Relaxed crystal structures

UBi2 (P4/nmm), relaxed in r2SCAN:
{"group": "P4/nmm", "origin": 2, "cell": {"a": 4.5, "c": 9.181}, "sites": [["U", "2c", 0.25, 0.25, 0.2851], ["Bi", "2a", 0.75, 0.25, 0], ["Bi", "2c", 0.25, 0.25, 0.6428]]}
